Relaxed crystal structures

TlCu3S2 (C2/m), relaxed in r2SCAN+rVV10:
{"group": "C2/m", "cell": {"a": 14.341, "b": 3.777, "c": 8.32, "beta": 110.96}, "sites": [["Tl", "4i", 0.1404, 0, 0.047], ["Cu", "4i", 0.0575, 0, 0.4038], ["Cu", "4i", 0.3132, 0, 0.5732], ["Cu", "4i", 0.4123, 0, 0.3613], ["S", "4i", 0.1874, 0, 0.6695], ["S", "4i", 0.4754, 0, 0.7721]]}

Cs3CuS2 (R-3c), relaxed in r2SCAN+rVV10:
{"group": "R-3c", "cell": {"a": 9.402, "c": 17.832}, "sites": [["Cs", "18e", 0.279, 0, 0.25], ["Cu", "6b", 0, 0, 0], ["S", "12c", 0, 0, 0.1189]]}

RbCu3S2 (P-3m1), relaxed in r2SCAN+rVV10:
{"group": "P-3m1", "cell": {"a": 5.205, "c": 6.115}, "sites": [["Rb", "1b", 0, 0, 0.5], ["Cu", "3e", 0.5, 0, 0], ["S", "2d", "1/3", "2/3", 0.2538]]}

KCu3S2 (C2/m), relaxed in r2SCAN+rVV10:
{"group": "C2/m", "cell": {"a": 14.439, "b": 3.845, "c": 8.159, "beta": 113}, "sites": [["K", "4i", 0.1345, 0, 0.0437], ["Cu", "4i", 0.0635, 0, 0.4105], ["Cu", "4i", 0.3103, 0, 0.5773], ["Cu", "4i", 0.4067, 0, 0.3608], ["S", "4i", 0.194, 0, 0.6919], ["S", "4i", 0.4776, 0, 0.7627]]}
